Relaxed point defects in ScNi4Al8 (I4/mmm)

Each is one defect in a periodic cell, named by the atoms that it adds and removes. Nearby atoms may have rearranged, and its site needn't be the most stable one. Unless it was free, the lattice is the bulk crystal's, which may come from another functional.

One interstitial H atom (Al8HNi4Sc), relaxed in r2SCAN with the lattice free:
14
Lattice="0 0 5.0445 4.236 -4.236 -7.5667 4.236 4.236 7.5667" pbc="T T T"
Al 4.241 -2.337 -0.024
Al 2.883 -0.018 -0.025
Al 5.598 -0.018 -0.025
Al 4.241 -1.375 2.497
Al 1.922 -0.018 2.498
Al 6.56 -0.018 2.498
Al 4.241 1.339 2.497
Al 4.241 2.301 5.021
Ni 2.111 2.088 6.289
Ni 6.371 2.088 6.289
Ni 2.135 2.112 8.811
Ni 6.347 2.112 8.811
H 4.241 4.218 10.498
Sc 4.241 4.218 12.48
